Relaxed structures from a DFT study of Sn on S's site in free-standing monolayer SnS (puckered)

They can include metastable forms and reference structures, such as a clean host or a free molecule. Learned potentials proposed many of the starting structures, and made any amorphous part.

A slab (S49Sn51, charge +2), relaxed in rev-vdW-DF2:
100
Lattice="20.2639 0 0 0 21.2164 0 0 0 19" pbc="T T F"
Sn 0 4.422 7.542
Sn 4.136 0.053 7.673
Sn 16.128 0.052 7.672
S 2.016 2.534 7.742
S 18.247 2.536 7.742
Sn 4.124 4.364 7.716
Sn 16.139 4.365 7.715
Sn 8.134 0.036 7.811
Sn 12.131 0.035 7.81
Sn 8.143 4.336 7.792
Sn 12.121 4.335 7.792
Sn 0 8.602 7.782
Sn 4.048 8.595 7.832
Sn 16.216 8.595 7.831
Sn 0 16.975 7.767
Sn 8.107 8.586 7.927
Sn 12.157 8.586 7.927
Sn 0 12.784 7.855
Sn 4.051 12.802 7.9
Sn 16.213 12.802 7.899
Sn 4.076 17.015 7.899
Sn 8.125 17.025 7.923
Sn 12.138 17.025 7.923
Sn 16.187 17.014 7.899
Sn 8.095 12.804 7.999
Sn 12.169 12.804 7.999
S 2.049 19.483 8.015
S 18.213 19.481 8.014
Sn 0 0.097 8.058
S 6.121 2.546 8.131
S 14.142 2.546 8.131
S 2.045 6.78 8.13
S 18.219 6.78 8.129
S 10.132 2.526 8.221
S 6.022 6.711 8.238
S 14.242 6.712 8.238
S 6.086 19.476 8.232
S 14.178 19.475 8.232
S 10.132 6.813 8.284
S 2.025 10.988 8.258
S 6.092 11.013 8.33
S 14.172 11.013 8.33
S 18.239 10.988 8.258
S 2.039 15.231 8.258
S 6.101 15.19 8.323
S 14.162 15.188 8.323
S 18.225 15.231 8.258
S 10.132 19.435 8.261
S 10.131 10.881 8.354
S 10.132 15.236 8.375
S 4.028 0.498 10.246
S 16.236 0.499 10.245
S 0 4.608 10.156
Sn 2.132 2.328 10.251
Sn 18.131 2.329 10.25
S 3.816 4.373 10.349
S 16.447 4.375 10.348
S 0 17.427 10.342
S 8.114 0.394 10.379
S 12.15 0.394 10.379
S 8.099 4.657 10.387
S 12.166 4.657 10.386
S 0 8.825 10.374
S 4.023 8.857 10.422
S 16.241 8.857 10.421
S 0 13.108 10.431
S 8.006 8.777 10.538
S 12.257 8.778 10.537
S 4.028 13.111 10.487
S 16.237 13.111 10.487
S 4.019 17.409 10.481
S 8.075 17.39 10.499
S 12.189 17.389 10.499
S 16.243 17.407 10.48
Sn 1.992 19.222 10.546
Sn 18.271 19.222 10.545
S 8.132 13.077 10.583
S 12.131 13.077 10.584
Sn 6.119 2.224 10.715
Sn 14.145 2.225 10.715
Sn 1.958 6.421 10.694
Sn 18.306 6.422 10.694
Sn 10.132 2.176 10.796
Sn 6.179 6.523 10.785
Sn 14.087 6.52 10.785
Sn 2.004 10.651 10.833
Sn 18.259 10.651 10.833
Sn 2.009 14.907 10.841
Sn 18.255 14.907 10.841
Sn 6.09 19.194 10.821
Sn 14.174 19.193 10.821
Sn 10.133 6.408 10.85
Sn 10.133 10.637 10.907
Sn 5.998 10.663 10.898
Sn 14.266 10.663 10.897
Sn 6.067 14.899 10.896
Sn 14.197 14.899 10.896
Sn 10.132 19.179 10.852
Sn 10.132 14.908 10.951
Sn 20.261 0.484 11.458

A slab (S49Sn51, charge +1, net moment 1 μB), relaxed in r2SCAN+rVV10:
100
Lattice="19.7938 0 0 0 21.7673 0 0 0 19" pbc="T T F"
Sn 0 21.656 7.557
Sn 0.013 17.29 7.719
Sn 15.757 0.117 7.788
Sn 3.986 17.393 7.845
Sn 15.839 17.407 7.83
Sn 7.927 0.023 7.917
Sn 11.838 0.031 7.86
Sn 11.849 4.399 7.946
Sn 0.006 12.987 7.885
Sn 3.97 13.012 7.916
Sn 7.92 13.045 7.939
Sn 11.878 13.037 7.921
Sn 15.829 13.009 7.888
Sn 7.929 17.395 7.874
Sn 11.889 17.407 7.856
S 17.781 20.038 7.932
Sn 4.002 0.124 7.979
Sn 7.901 4.402 8.016
Sn 15.823 4.449 7.952
Sn 0.008 8.682 8.002
Sn 3.944 8.69 8.019
Sn 7.888 8.67 7.978
Sn 11.865 8.697 7.974
Sn 15.855 8.686 7.967
S 2.04 20.006 8.006
Sn 3.876 4.312 8.197
Sn 0.062 4.354 8.176
S 17.8 15.644 8.243
S 13.856 20.095 8.25
S 13.851 2.671 8.337
S 2.008 15.645 8.262
S 5.942 15.663 8.335
S 9.913 15.678 8.316
S 13.882 15.692 8.321
S 9.888 20.043 8.308
S 5.927 20.089 8.343
S 9.883 2.658 8.397
S 17.811 2.692 8.386
S 5.903 6.917 8.446
S 9.881 6.954 8.432
S 13.86 6.961 8.415
S 1.987 11.284 8.389
S 5.954 11.305 8.404
S 9.901 11.309 8.378
S 13.844 11.29 8.365
S 17.813 11.287 8.368
S 5.908 2.658 8.498
S 17.831 6.938 8.459
S 1.981 6.973 8.525
S 1.86 2.476 8.888
S 19.78 17.866 10.233
S 11.867 0.431 10.404
S 15.81 0.446 10.351
Sn 0.217 0.561 10.41
S 3.955 13.507 10.443
S 11.894 13.528 10.45
S 15.84 13.504 10.412
S 19.792 13.507 10.402
S 7.927 17.846 10.398
S 3.906 17.909 10.391
S 11.922 17.882 10.378
S 15.949 17.995 10.364
Sn 17.915 19.72 10.433
S 7.961 0.419 10.468
S 11.882 4.79 10.496
S 15.836 4.789 10.516
S 7.916 9.142 10.505
S 11.878 9.141 10.505
S 3.969 9.171 10.547
S 15.829 9.163 10.49
S 19.781 9.163 10.528
S 7.933 13.534 10.469
Sn 1.922 19.615 10.504
S 4.055 0.362 10.58
S 7.919 4.794 10.557
S 19.766 4.83 10.695
S 3.958 4.858 10.676
Sn 1.977 15.239 10.813
Sn 17.817 15.244 10.794
Sn 9.918 19.572 10.844
Sn 13.88 19.659 10.794
Sn 9.92 2.174 10.917
Sn 13.806 2.172 10.853
Sn 17.596 2.306 10.886
Sn 13.835 6.537 10.948
Sn 1.976 10.908 10.936
Sn 5.951 10.901 10.944
Sn 9.899 10.879 10.915
Sn 13.853 10.895 10.908
Sn 17.799 10.908 10.917
Sn 5.945 15.245 10.869
Sn 13.867 15.245 10.851
Sn 9.912 15.28 10.862
Sn 5.953 19.595 10.873
Sn 6.033 2.117 11.008
Sn 9.903 6.522 10.97
Sn 5.973 6.576 11.001
Sn 17.795 6.576 11.008
Sn 1.955 6.602 11.07
Sn 2.377 2.217 11.443

A slab (S49Sn51, charge +1, net moment 1 μB), relaxed in rev-vdW-DF2:
100
Lattice="20.2639 0 0 0 21.2164 0 0 0 19" pbc="T T F"
Sn 0.054 21.094 7.597
Sn 4.046 12.751 7.747
Sn 20.252 16.929 7.659
Sn 4.08 16.995 7.726
Sn 8.126 17.018 7.748
Sn 4.122 0.124 7.761
Sn 8.133 0.07 7.793
Sn 12.166 0.078 7.85
Sn 8.093 4.317 7.832
Sn 4.012 8.51 7.823
Sn 8.074 8.552 7.809
Sn 20.26 12.729 7.766
Sn 8.108 12.76 7.774
Sn 12.198 12.781 7.792
Sn 16.214 12.757 7.789
Sn 12.162 17.031 7.778
Sn 16.188 17.037 7.77
Sn 4.034 4.348 7.852
Sn 12.098 4.337 7.891
Sn -0.001 8.503 7.871
Sn 16.261 8.538 7.893
Sn 12.109 8.571 7.854
S 2.11 19.384 7.89
Sn 16.223 0.213 7.983
S 18.181 19.454 7.999
Sn 20.205 4.192 8.124
Sn 16.091 4.454 8.078
S 10.193 10.917 8.149
S 2.033 15.204 8.095
S 6.125 15.185 8.125
S 10.145 15.238 8.144
S 18.21 15.214 8.125
S 6.08 19.505 8.145
S 6.078 2.524 8.205
S 6.068 6.745 8.227
S 10.123 6.772 8.24
S 2.025 10.965 8.189
S 6.086 10.978 8.163
S 14.189 10.977 8.215
S 18.232 10.951 8.212
S 14.179 15.215 8.163
S 10.152 19.486 8.182
S 14.226 19.555 8.242
S 2.047 2.54 8.348
S 10.11 2.516 8.256
S 14.154 2.582 8.35
S 14.298 6.608 8.254
S 2.005 6.699 8.291
S 18.243 6.753 8.364
S 18.55 2.148 8.891
S 0.017 17.329 10.23
S 0.003 13.107 10.326
S 4.063 13.121 10.315
S 8.148 13.073 10.342
S 8.089 17.346 10.318
S 12.151 17.328 10.348
S 4.021 17.364 10.311
S 4.078 0.374 10.354
S 8.104 0.354 10.376
S 12.111 0.371 10.435
S 8.093 4.641 10.408
S 4.078 4.662 10.44
S 12.206 8.829 10.411
S 0.021 8.889 10.437
S 4.065 8.898 10.38
S 8.097 8.9 10.379
S 12.153 13.122 10.363
S 16.22 13.111 10.36
S 16.225 17.357 10.361
Sn 2.009 19.164 10.436
Sn 20.093 0.561 10.484
S 12.11 4.667 10.467
S 16.202 8.894 10.458
Sn 18.29 19.123 10.534
S 16.083 0.375 10.601
S 16.228 4.665 10.628
S 0.039 4.672 10.664
Sn 6.071 10.699 10.749
Sn 10.132 10.68 10.735
Sn 2.03 14.909 10.68
Sn 6.108 14.888 10.694
Sn 10.152 14.926 10.725
Sn 14.189 14.916 10.734
Sn 18.243 14.904 10.705
Sn 6.081 19.158 10.719
Sn 6.117 2.161 10.77
Sn 10.086 2.175 10.821
Sn 6.106 6.467 10.803
Sn 10.091 6.453 10.823
Sn 2.045 10.695 10.774
Sn 14.196 10.692 10.795
Sn 18.246 10.698 10.795
Sn 10.119 19.117 10.751
Sn 14.169 19.137 10.801
Sn 14.037 2.177 10.91
Sn 2.281 2.338 10.907
Sn 2.036 6.487 10.882
Sn 14.121 6.48 10.861
Sn 18.281 6.5 10.947
Sn 17.809 2.275 11.403

A slab (S49Sn51), relaxed in rev-vdW-DF2:
100
Lattice="20.2639 0 0 0 21.2164 0 0 0 19" pbc="T T F"
Sn 0.028 16.94 7.626
Sn 0.043 21.103 7.58
Sn 12.156 0.087 7.743
Sn 16.184 0.161 7.738
Sn 12.134 8.533 7.707
Sn 16.217 8.506 7.747
Sn 0.009 12.73 7.705
Sn 4.053 12.738 7.71
Sn 12.137 12.746 7.661
Sn 16.209 12.737 7.671
Sn 8.075 12.76 7.672
Sn 4.099 17.008 7.694
Sn 8.125 16.998 7.665
Sn 12.168 17.029 7.663
Sn 16.216 17.025 7.672
Sn 8.108 0.072 7.803
Sn 12.163 4.312 7.785
Sn 16.254 4.326 7.797
Sn 8.057 8.478 7.774
Sn 20.258 8.48 7.834
S 18.233 19.44 7.833
Sn 4.062 0.128 7.92
Sn 8.091 4.306 7.87
Sn 3.996 8.488 7.854
S 10.108 10.959 8.048
S 2.058 15.203 8.049
S 6.124 15.186 8.048
S 10.154 15.221 8.025
S 14.196 15.236 8.036
S 18.232 15.204 8.017
S 2.1 19.402 8.014
Sn 0.016 4.191 8.113
Sn 3.97 4.264 8.129
S 14.149 6.774 8.133
S 2.031 10.953 8.144
S 6.068 10.954 8.12
S 14.17 10.953 8.055
S 18.243 10.961 8.106
S 10.131 19.499 8.103
S 14.202 19.518 8.069
S 10.134 2.515 8.19
S 14.197 2.513 8.157
S 5.991 6.632 8.213
S 10.091 6.707 8.154
S 18.248 6.713 8.247
S 6.077 19.51 8.168
S 6.035 2.518 8.332
S 2.009 6.711 8.345
S 18.195 2.54 8.395
S 1.834 2.269 8.861
S 8.129 13.108 10.232
S 12.163 13.103 10.225
S 16.196 13.109 10.229
S 8.159 17.29 10.231
S 12.189 17.34 10.226
S 20.248 17.308 10.19
S 16.184 0.327 10.325
S 12.176 0.36 10.322
S 16.122 4.722 10.341
S 8.085 8.863 10.32
S 12.121 8.898 10.265
S 16.182 8.907 10.299
S -0.001 13.115 10.261
S 4.06 13.115 10.272
S 4.111 17.27 10.265
S 16.297 17.412 10.256
S 8.164 0.359 10.385
S 8.111 4.62 10.44
S 12.16 4.634 10.351
S 4.059 8.896 10.408
S 20.243 8.901 10.388
Sn 18.325 19.192 10.364
S 4.196 0.232 10.535
Sn 0.133 0.557 10.45
S 4.045 4.68 10.641
S 20.184 4.668 10.648
Sn 10.108 10.694 10.628
Sn 14.153 10.69 10.637
Sn 2.041 14.914 10.626
Sn 6.082 14.926 10.628
Sn 10.125 14.912 10.606
Sn 14.169 14.897 10.599
Sn 18.239 14.916 10.597
Sn 1.993 19.167 10.572
Sn 14.217 19.179 10.64
Sn 14.2 2.158 10.719
Sn 10.147 6.431 10.734
Sn 14.147 6.49 10.717
Sn 2.014 10.697 10.723
Sn 6.08 10.696 10.699
Sn 18.206 10.698 10.687
Sn 6.113 19.045 10.722
Sn 10.171 19.101 10.66
Sn 10.186 2.174 10.751
Sn 6.095 6.46 10.811
Sn 18.17 6.463 10.835
Sn 6.204 2.114 10.876
Sn 1.96 6.463 10.928
Sn 18.05 2.256 10.991
Sn 2.451 2.035 11.42

A slab (S49Sn51, charge -1, net moment 1 μB), relaxed in rev-vdW-DF2:
100
Lattice="20.2639 0 0 0 21.2164 0 0 0 19" pbc="T T F"
Sn 8.095 12.754 7.727
Sn 12.169 12.754 7.727
Sn 8.104 8.513 7.788
Sn 12.16 8.514 7.788
Sn 0 12.758 7.82
Sn 4.041 12.751 7.784
Sn 16.223 12.751 7.784
Sn 0 17.007 7.845
Sn 4.066 17.025 7.826
Sn 8.107 17.004 7.768
Sn 12.157 17.004 7.768
Sn 16.198 17.025 7.826
Sn 8.097 0.064 7.897
Sn 12.166 0.065 7.897
Sn 8.082 4.286 7.91
Sn 12.181 4.286 7.91
Sn 0 8.459 7.905
Sn 4.029 8.482 7.866
Sn 16.235 8.482 7.866
Sn 0 21.14 7.863
Sn 4.046 0.088 7.987
Sn 16.217 0.089 7.986
Sn 3.972 4.227 7.995
Sn 16.292 4.227 7.994
S 6.058 10.96 8.142
S 10.132 10.969 8.109
S 14.206 10.959 8.142
S 6.11 15.196 8.121
S 10.132 15.206 8.103
S 14.154 15.196 8.122
Sn 0 4.155 8.184
S 6.087 6.741 8.232
S 10.132 6.711 8.205
S 14.177 6.741 8.232
S 2.019 10.969 8.202
S 18.245 10.969 8.202
S 2.027 15.227 8.182
S 18.237 15.227 8.182
S 2.059 19.417 8.247
S 18.205 19.418 8.247
S 10.132 19.49 8.217
S 6.059 2.483 8.346
S 10.132 2.505 8.276
S 14.204 2.483 8.346
S 2.008 6.695 8.349
S 18.256 6.694 8.349
S 6.081 19.481 8.252
S 14.183 19.482 8.252
S 2.045 2.442 8.68
S 18.219 2.443 8.679
S 8.122 8.903 10.335
S 12.142 8.903 10.335
S 4.065 13.106 10.342
S 8.114 13.079 10.28
S 12.15 13.079 10.28
S 16.199 13.106 10.342
S 8.136 17.285 10.334
S 12.129 17.285 10.334
S 4.066 8.895 10.413
S 16.198 8.894 10.413
S 0 13.11 10.378
S 4.121 17.246 10.388
S 16.143 17.247 10.388
S 0 17.282 10.425
S 8.131 0.359 10.47
S 12.133 0.36 10.47
S 8.114 4.643 10.464
S 12.15 4.643 10.463
S 4.117 4.715 10.513
S 16.147 4.715 10.513
S 0 8.892 10.454
S 4.156 0.272 10.574
S 16.108 0.273 10.574
S 0 4.642 10.711
Sn 6.102 10.693 10.72
Sn 10.132 10.722 10.689
Sn 14.162 10.693 10.72
Sn 2.042 14.904 10.748
Sn 6.072 14.928 10.699
Sn 10.132 14.867 10.677
Sn 14.192 14.928 10.699
Sn 18.222 14.904 10.748
Sn 0 0.379 10.75
Sn 10.132 2.172 10.839
Sn 10.132 6.446 10.782
Sn 6.106 6.482 10.816
Sn 14.158 6.482 10.816
Sn 2.033 10.681 10.775
Sn 18.23 10.681 10.775
Sn 6.079 19.056 10.806
Sn 10.132 19.085 10.766
Sn 14.185 19.057 10.806
Sn 1.934 19.163 10.802
Sn 18.33 19.163 10.802
Sn 6.116 2.125 10.904
Sn 14.148 2.126 10.904
Sn 2.039 6.428 10.93
Sn 18.225 6.428 10.929
Sn 2.275 2.118 11.273
Sn 17.99 2.119 11.272

A slab (S49Sn51, charge -2), relaxed in rev-vdW-DF2:
100
Lattice="20.2639 0 0 0 21.2164 0 0 0 19" pbc="T T F"
Sn 8.088 12.762 7.748
Sn 12.176 12.761 7.748
Sn 8.104 8.523 7.787
Sn 12.161 8.522 7.787
Sn 4.029 12.781 7.838
Sn 16.235 12.78 7.838
Sn 8.092 16.992 7.832
Sn 12.172 16.992 7.832
Sn 0.001 21.017 7.805
Sn 8.071 4.261 7.927
Sn 12.193 4.261 7.927
Sn 0 8.459 7.931
Sn 4.026 8.479 7.883
Sn 16.238 8.478 7.883
Sn 0 12.794 7.898
Sn 4.015 17.062 7.918
Sn 16.248 17.061 7.917
Sn 8.082 0.044 7.962
Sn 12.182 0.044 7.962
Sn 3.976 4.197 7.993
Sn 16.288 4.196 7.994
Sn -0.001 17.08 8.012
Sn 3.981 0.002 8.102
Sn 16.282 0.002 8.102
S 10.132 10.954 8.108
S 10.132 15.201 8.147
Sn 0 4.107 8.172
S 6.082 6.744 8.235
S 10.132 6.726 8.19
S 14.183 6.743 8.235
S 2.01 10.986 8.243
S 6.038 10.975 8.156
S 14.226 10.974 8.155
S 18.254 10.986 8.243
S 6.114 15.183 8.166
S 14.151 15.183 8.166
S 10.132 2.492 8.3
S 2.005 6.687 8.349
S 18.259 6.687 8.349
S 2.005 15.248 8.303
S 18.258 15.248 8.303
S 6.082 19.453 8.339
S 10.132 19.483 8.277
S 14.182 19.453 8.339
S 6.061 2.461 8.376
S 14.203 2.461 8.376
S 2.064 19.361 8.594
S 18.2 19.362 8.594
S 2.062 2.425 8.655
S 18.203 2.424 8.655
S 8.113 8.903 10.328
S 12.151 8.902 10.328
S 8.127 13.043 10.294
S 12.138 13.043 10.293
S 4.062 8.887 10.426
S 16.203 8.887 10.426
S 4.063 13.101 10.395
S 16.201 13.1 10.394
S 8.143 17.273 10.398
S 12.121 17.273 10.398
S 8.133 0.365 10.525
S 12.131 0.365 10.525
S 4.119 4.697 10.512
S 8.121 4.661 10.467
S 12.143 4.661 10.467
S 16.145 4.696 10.513
S 0 8.882 10.478
S 0 13.104 10.461
S 4.175 17.182 10.465
S 16.089 17.182 10.465
Sn -0.001 0.26 10.632
S -0.001 17.235 10.616
S 4.163 0.292 10.664
S 16.101 0.291 10.664
S 0.001 4.615 10.696
Sn 6.103 10.696 10.729
Sn 10.132 10.737 10.687
Sn 14.161 10.695 10.729
Sn 10.132 14.824 10.711
Sn 6.053 14.945 10.744
Sn 14.211 14.944 10.744
Sn 6.101 6.48 10.814
Sn 10.132 6.47 10.768
Sn 14.163 6.48 10.814
Sn 2.033 10.671 10.806
Sn 18.231 10.671 10.806
Sn 10.132 19.076 10.819
Sn 6.098 2.132 10.941
Sn 14.166 2.132 10.941
Sn 10.132 2.174 10.865
Sn 2.044 6.397 10.923
Sn 18.221 6.396 10.923
Sn 2.044 14.902 10.86
Sn 18.22 14.901 10.86
Sn 6.072 19.023 10.885
Sn 14.192 19.023 10.885
Sn 1.856 19.138 11.188
Sn 18.406 19.139 11.188
Sn 2.173 2.084 11.252
Sn 18.09 2.084 11.252
